Relaxed structures: Pd3In on amorphous SiO2

The learned potential PET-MAD made the oxide and the electrode by melting and quenching. DFT then relaxed the atoms toward forces of 0.1 eV/Å.

A periodic stack of oxide and electrode (In17O68Pd52Si34), relaxed in r2SCAN:
171
Lattice="10.5 0 0 0 10.5 0 0 0 24.7437" pbc="T T T"
Si 6.546 4.587 0.313
Si 3.769 5.688 0.447
O 8.919 2.397 0.469
O 2.894 4.333 0.714
O 5.279 5.37 0.866
Si 0.259 6.889 0.942
O 5.359 9.561 0.867
O 7.939 9.783 0.917
Si 3.981 10.45 0.933
O 0.543 5.297 1.019
O 9.143 7.039 1.011
O 2.755 9.458 1.243
O 0.851 2.631 1.317
O 7.709 4.764 1.433
O 3.292 6.854 1.435
Si 1.511 4.117 1.53
Si 9.853 2.15 1.769
O 4.052 1.095 2.091
Si 8.329 6.116 2.066
O 1.001 7.735 2.121
Si 2.585 8.12 2.131
O 9.725 0.591 2.288
Si 8.244 10.368 2.393
O 7.261 1.125 2.643
O 7.12 6.956 2.718
O 9.339 3.135 2.946
O 1.702 4.237 3.132
O 9.454 5.876 3.203
O 5.558 2.98 3.349
Si 4.363 1.813 3.524
O 3.28 8.455 3.538
O 7.935 9.281 3.573
Si 6.671 1.889 3.936
Si 7.204 7.873 4.047
O 2.992 2.265 4.248
O 5.418 0.943 4.498
Si 1.812 3.372 4.497
Si 9.321 3.14 4.565
O 5.691 7.889 4.618
Si 9.525 6.069 4.809
O 7.928 2.297 4.909
O 0.367 2.635 4.904
Si 4.048 8.083 4.929
O 8.299 7.161 5.098
O 9.12 4.563 5.314
O 0.511 6.465 5.286
O 3.246 6.754 5.441
O 2.175 4.417 5.654
O 4.029 9.267 5.996
Si 1.931 6.003 6.111
In 5.77 9.443 7.285
Pd 1.109 2.148 7.423
Pd 7.967 7.865 7.37
Pd 2.812 10.372 7.511
In 3.73 2.409 7.762
Pd 6.325 3.092 7.87
Pd 4.056 5.328 8.35
Pd 1.408 6.246 8.312
In 6.661 5.829 8.372
Pd 9.344 5.41 8.48
In 0.033 10.445 8.508
Pd 4.708 7.972 9.285
Pd 9.921 8.053 9.311
Pd 4.886 0.372 9.4
Pd 2.006 3.824 9.444
Pd 2.045 8.667 9.448
Pd 9.948 2.531 9.48
Pd 7.305 9.162 9.535
In 7.46 1.362 9.686
Pd 2.133 1.079 9.835
Pd 4.802 3.218 10.072
Pd 7.704 3.993 10.139
In 2.953 6.294 10.672
Pd 0.329 5.612 10.764
Pd 8.141 6.622 10.767
Pd 5.549 5.652 10.893
Pd 3.596 9.442 11.516
Pd 8.971 9.346 11.6
Pd 1.001 2.819 11.739
In 5.959 8.112 11.718
Pd 6.328 0.279 11.949
In 3.811 1.593 11.938
In 0.757 0.209 11.988
Pd 8.896 1.711 11.992
Pd 1.113 8.017 11.956
Pd 6.385 3.109 12.265
Pd 9.148 4.388 12.441
Pd 3.846 4.307 12.55
In 9.368 7.013 13.105
In 1.343 4.942 13.278
Pd 3.58 7.087 13.252
Pd 6.773 5.868 13.36
Pd 7.476 8.709 13.829
Pd 4.921 9.398 14.038
Pd 2.318 9.767 13.961
Pd 2.481 2.472 14.177
Pd 10.064 9.787 14.227
In 7.776 0.808 14.291
Pd 5.164 1.641 14.268
Pd 10.255 2.354 14.399
Pd 7.767 3.413 14.487
Pd 1.061 7.346 14.578
In 5.254 4.241 14.969
Pd 9.883 5.097 15.108
Pd 2.924 5.359 15.423
In 5.832 7.341 15.643
Pd 8.863 7.556 15.826
Pd 1.446 0.798 16.029
Pd 3.255 8.07 16.016
In 4.04 0.17 16.305
Pd 7.308 5.289 16.324
Pd 6.626 9.834 16.317
Pd 9.235 0.567 16.54
Pd 6.519 2.123 16.584
Pd 3.728 2.789 16.622
In 1.154 3.545 16.569
In 0.465 8.943 16.752
Pd 9.059 3.227 16.896
Pd 0.976 6.346 17.087
O 7.418 9.626 18.92
O 9.327 0.99 19.21
O 1.72 1.291 19.407
O 6.586 6.776 19.392
O 6.886 1.817 19.636
O 4.333 2.042 19.636
Si 7.85 0.517 19.763
Si 6.98 8.294 19.819
O 1.29 5.255 19.89
Si 0.191 1.384 20.012
O 5.765 4.265 20.068
Si 5.674 2.658 20.334
Si 2.98 1.634 20.419
O 0.016 2.922 20.577
Si 6.4 5.66 20.629
Si 1.226 3.951 20.948
O 5.935 8.993 20.904
O 8.149 8.137 20.986
O 0.246 0.25 21.14
O 2.518 3.004 21.168
Si 1.541 6.267 21.191
O 3.046 6.805 21.172
O 7.834 5.218 21.274
O 7.85 0.151 21.372
O 3.326 0.457 21.478
O 0.6 7.522 21.561
O 5.49 6.429 21.747
Si 7.271 9.204 21.895
O 5.544 2.401 21.95
O 1.252 4.996 22.218
Si 4.118 7.077 22.354
Si 0.226 0.041 22.718
O 7.925 2.38 22.777
Si 8.42 5.31 22.793
O 3.965 8.665 22.774
Si 3.218 10.117 22.867
O 9.091 6.729 23.015
Si 10.295 7.757 22.959
O 9.728 9.294 23.048
O 1.644 9.96 23.184
O 10.384 1.499 23.335
Si 6.419 2.166 23.296
O 9.509 4.172 23.26
O 6.964 8.827 23.427
Si 9.252 2.617 23.645
O 7.114 5.278 23.724
O 3.73 6.197 23.658
O 6.384 0.689 23.89
O 3.754 0.484 24.148
O 0.743 7.461 24.245
O 6.076 3.112 24.569
Si 6.662 9.825 24.683

A periodic stack of oxide and electrode (In17O68Pd52Si34), relaxed in r2SCAN:
171
Lattice="10.5 0 0 0 10.5 0 0 0 26.6763" pbc="T T T"
O 6.951 7.193 0.152
O 5.382 5.052 0.417
Si 3.561 8.169 0.512
Si 5.217 3.492 0.802
O 6.725 2.899 0.916
O 9.398 3.633 0.914
Si 0.295 4.481 1.026
Si 5.938 6.399 1.119
O 7.257 9.68 1.11
O 1.602 3.578 1.352
O 4.681 7.38 1.376
O 2.832 9.198 1.509
Si 8.159 2.905 1.691
O 8.583 1.363 1.913
O 2.563 1.28 2.04
O 4.243 3.372 2.102
O 0.074 5.529 2.24
Si 2.7 2.865 2.301
Si 8.004 10.415 2.339
O 6.77 5.998 2.452
Si 2.586 10.289 2.658
O 9.204 9.433 2.764
O 7.851 3.648 3.107
O 1.191 9.943 3.365
O 6.987 0.141 3.576
Si 7.423 5.116 3.647
O 2.386 3.235 3.843
Si 10.361 6.005 3.767
Si 10.39 9.129 3.81
O 3.735 10.275 3.8
O 0.2 7.566 3.86
O 8.802 5.777 4.205
O 4.822 7.26 4.411
O 0.949 5.275 4.725
O 6.251 4.992 4.786
O 0.079 1.655 4.867
Si 2.165 4.27 5.062
Si 6.759 0.113 5.178
Si 4.962 5.852 5.27
O 9.921 9.615 5.288
Si 3.886 0.123 5.374
O 3.583 5.016 5.376
O 5.346 0.857 5.532
O 6.565 9.042 5.619
Si 9.669 0.626 5.809
Si 5.203 8.166 5.75
O 8.058 0.815 5.894
O 2.603 0.933 5.907
Si 1.232 1.787 6.073
O 4.013 9.191 6.161
O 1.68 3.325 6.306
O 5.314 6.766 6.643
O 0.152 1.014 7.109
Pd 5.744 7.077 8.996
Pd 4.222 0.079 9.133
Pd 6.995 0.251 9.45
Pd 8.84 2.59 9.471
Pd 4.109 4.917 9.49
In 7.166 4.93 9.548
Pd 8.24 8.198 9.472
Pd 5.835 2.655 9.618
In 9.635 10.479 9.606
In 3.164 2.444 9.713
Pd 9.682 5.83 9.713
Pd 3.277 8.065 9.797
Pd 0.429 8.195 10.068
Pd 0.821 3.566 10.177
In 1.914 5.999 10.752
In 2.082 10.292 10.811
In 5.736 8.905 10.898
Pd 4.898 0.895 11.648
Pd 4.701 6.445 11.612
Pd 7.553 6.733 11.644
In 7.51 1.779 11.653
Pd 8.931 4.176 11.666
Pd 8.288 9.511 11.915
Pd 10.31 1.294 11.95
Pd 3.374 3.979 12.009
Pd 6.182 4.149 12.058
Pd 10.253 6.492 12.46
Pd 3.238 8.593 12.611
Pd 0.52 9.053 12.635
In 0.814 3.718 12.83
Pd 2.472 1.46 12.905
Pd 2.261 6.199 13.531
Pd 5.92 8.118 13.455
Pd 7.024 0.48 13.889
Pd 4.947 2.506 13.859
In 8.027 5.355 13.942
Pd 8.591 2.766 13.979
In 4.782 5.387 14.149
In 4.467 10.321 14.192
Pd 8.492 7.97 14.255
In 9.661 10.418 14.407
Pd 2.746 3.756 14.884
Pd 1.911 10.091 14.872
Pd 0.521 2.135 14.969
Pd 0.105 5.009 15.032
Pd 0.616 7.711 15.151
Pd 3.801 7.859 15.304
Pd 6.54 3.794 15.63
Pd 6.469 6.617 15.78
Pd 6.51 9.247 15.897
Pd 5.523 1.278 16.214
Pd 8.307 1.305 16.244
In 2.211 5.939 16.609
In 2.844 1.561 16.653
In 9.152 6.593 16.765
Pd 9.094 9.191 16.829
Pd 8.945 3.93 16.869
Pd 0.483 0.483 17.051
Pd 1.139 3.578 17.225
Pd 4.272 3.869 17.251
Pd 2.09 8.722 17.273
Pd 4.458 6.729 17.719
In 4.631 9.379 17.849
Pd 6.863 2.635 18.196
In 6.614 5.162 18.152
Pd 7.093 7.766 18.211
Pd 7.074 10.479 18.293
Pd 9.4 1.847 18.609
Pd 4.521 1.367 18.709
O 0.065 7.451 19.477
O 0.926 2.079 20.162
O 0.431 4.848 20.377
O 1.689 9.838 20.41
Si 0.615 8.586 20.578
Si 10.422 6.343 20.731
Si 0.328 3.358 21.025
Si 1.597 0.86 21.067
O 9.759 9.281 21.142
O 9.292 3.012 21.312
O 8.929 6.245 21.383
O 2.942 1.611 21.647
O 0.911 7.328 21.65
O 6.72 2.792 21.912
O 3.791 6.907 22.053
O 8.408 0.639 22.235
Si 8.228 2.221 22.222
O 6.59 7.405 22.173
O 0.59 0.662 22.339
O 1.188 3.396 22.41
O 3.611 4.281 22.438
Si 9.741 10.261 22.418
Si 2.724 2.922 22.645
Si 7.878 6.494 22.601
Si 5.12 7.459 22.869
O 7.201 5.137 23.122
Si 3.556 5.722 23.205
Si 6.829 3.61 23.355
O 4.868 8.948 23.433
O 8.215 2.817 23.768
O 8.661 7.147 23.849
O 9.773 9.517 23.826
O 4.896 6.274 24.021
O 3.075 2.418 24.14
O 5.574 3.326 24.293
O 2.326 5.702 24.263
O 5.009 0.731 24.687
Si 9.636 8.15 24.657
Si 4.511 2.241 24.862
O 0.573 7.491 24.893
Si 5.174 9.645 24.857
O 6.7 9.315 25.262
Si 1.53 6.367 25.525
O 4.198 9.054 25.995
O 9.029 8.536 26.107
O 0.634 5.266 26.322
O 4.374 2.629 26.409
Si 7.481 8.687 26.528
O 2.539 7.081 26.569

A periodic stack of oxide and electrode (In17O68Pd52Si34), relaxed in r2SCAN:
171
Lattice="10.5 0 0 0 10.5 0 0 0 27.3926" pbc="T T T"
O 5.635 2.068 0.075
O 8.678 9.05 0.698
Si 10.071 8.223 0.812
O 3.517 0.911 1.045
Si 7.181 9.516 1.039
O 0.529 9.3 1.498
Si 6.191 1.925 1.577
O 6.989 0.524 1.71
O 10.261 6.862 1.717
O 6.745 8.345 2.045
O 6.804 3.355 2.152
O 1.391 1.019 2.3
O 4.539 4.987 2.443
O 2.375 6.649 2.362
Si 2.997 1.338 2.557
O 4.867 2.207 2.631
Si 0.445 10.324 2.716
Si 0.83 6.275 2.808
Si 5.428 3.758 3.004
O 0.769 4.662 2.988
Si 3.743 6.248 3.146
O 9.474 0.401 3.196
O 2.584 2.78 3.294
O 4.798 7.446 3.367
Si 6.323 7.958 3.52
O 3.522 0.195 3.631
Si 1.224 3.423 3.945
O 1.01 9.55 4.02
O 10.35 2.601 4.257
O 0.45 6.871 4.266
O 7.273 6.862 4.291
O 6.498 9.306 4.417
Si 9.385 1.325 4.552
O 5.646 4.018 4.563
O 3.262 5.879 4.627
O 7.831 1.717 4.951
Si 3.804 0.162 5.226
O 4.953 1.34 5.377
O 1.784 3.856 5.42
Si 0.904 9.961 5.574
O 10.118 0.463 5.754
Si 6.488 1.583 5.92
Si 2.67 5.115 5.905
Si 7.603 6.717 5.898
Si 0.318 7.005 5.868
O 2.324 0.2 5.955
Si 6.158 9.298 6.012
O 4.526 9.375 5.972
Si 5.631 4.309 6.17
O 9.219 6.64 6.192
O 0.615 8.547 6.336
O 6.745 5.455 6.454
O 1.52 6.106 6.572
O 6.901 8.01 6.64
O 6.776 0.157 6.693
O 4.089 4.658 6.66
O 6.287 2.939 6.798
Pd 6.894 0.049 9.025
Pd 9.999 7.63 9.114
Pd 9.7 10.378 9.054
Pd 8.356 2.561 9.267
In 1.724 9.36 9.352
Pd 4.188 10.495 9.366
Pd 5.367 8.06 9.501
In 9.161 5.112 9.824
Pd 1.68 6.737 10.269
Pd 7.969 8.537 10.421
Pd 6.528 4.72 10.508
In 5.924 2.071 10.579
In 0.076 1.803 10.675
In 4.133 5.91 10.76
Pd 3.573 3.287 10.936
Pd 0.95 4.266 11.097
Pd 2.469 0.81 11.201
Pd 8.237 0.579 11.293
Pd 3.429 8.623 11.4
Pd 0.057 9.461 11.54
Pd 5.78 9.981 11.558
Pd 9.796 6.846 11.821
Pd 8.411 3.161 11.916
Pd 6.146 7.346 11.918
Pd 5.454 3.977 12.942
Pd 7.706 5.593 12.934
In 1.764 7.132 12.911
In 8.103 9.013 13.091
Pd 1.097 2.188 13.213
Pd 2.572 4.556 13.291
Pd 6.523 1.344 13.386
In 3.829 1.861 13.397
In 10.186 4.577 13.456
Pd 1.903 10.025 13.481
Pd 4.296 6.612 13.633
Pd 9.268 0.93 13.798
In 4.511 9.296 13.863
Pd 10.404 8.323 14.299
Pd 7.99 3.406 14.546
Pd 6.478 7.856 14.892
In 6.116 5.265 15.23
Pd 0.928 5.802 15.421
Pd 8.748 6.312 15.353
Pd 2.613 2.956 15.517
Pd 2.503 8.09 15.451
Pd 5.461 2.674 15.622
In 0.535 0.282 15.732
Pd 10.431 3.068 15.723
Pd 6.032 10.495 15.726
Pd 3.269 0.328 15.753
Pd 3.537 5.435 15.919
Pd 8.526 9.348 15.872
Pd 8.226 1.474 16.389
Pd 4.758 8.286 17.033
Pd 7.589 4.128 17.114
Pd 0.011 7.896 17.075
In 7.651 7.356 17.648
Pd 1.611 4.35 17.71
Pd 1.839 1.649 17.836
Pd 9.751 5.442 17.773
In 4.064 3.421 17.896
Pd 5.452 5.763 17.887
Pd 2.02 9.458 17.911
In 2.554 6.822 17.969
Pd 7.075 9.984 18.129
Pd 9.923 10.451 18.109
In 4.468 0.148 18.229
Pd 6.268 2.087 18.24
In 9.742 2.731 18.314
O 8.346 0.045 19.848
Si 1.006 9.641 20.03
O 0.949 0.703 20.591
O 7.652 8.093 20.616
O 10.226 8.896 20.779
O 2.351 9.075 20.83
Si 8.662 9.395 20.9
O 3.377 6.68 21.216
O 5.044 8.632 21.244
O 5.924 6.119 21.253
Si 6.37 7.679 21.501
Si 3.474 8.269 21.601
O 1.689 2.866 21.745
O 3.973 4.219 21.842
Si 4.498 5.739 21.944
Si 1.181 1.353 22.024
O 8.348 9.801 22.472
Si 2.616 3.821 22.65
O 2.174 0.517 23.061
O 10.431 1.231 23.111
O 1.799 5.158 23.098
O 6.794 7.826 23.065
O 3.272 8.373 23.217
O 4.623 6.17 23.519
Si 7.641 9.046 23.713
O 3.012 3.055 24.017
Si 0.964 0.499 24.19
Si 3.872 7.364 24.341
O 0.242 6.75 24.464
Si 1.484 5.711 24.6
O 6.593 9.966 24.568
O 8.738 8.45 24.75
O 0.607 9.521 24.725
Si 10.279 8.168 25.125
O 2.707 6.613 25.184
O 1.244 1.579 25.382
Si 2.161 2.937 25.393
O 4.764 8.225 25.374
O 1.331 4.353 25.531
Si 5.495 9.629 25.718
O 4.399 0.323 25.943
O 3.244 2.71 26.566
O 10.494 7.898 26.701
Si 4.159 1.477 27.067
O 6.266 9.46 27.126
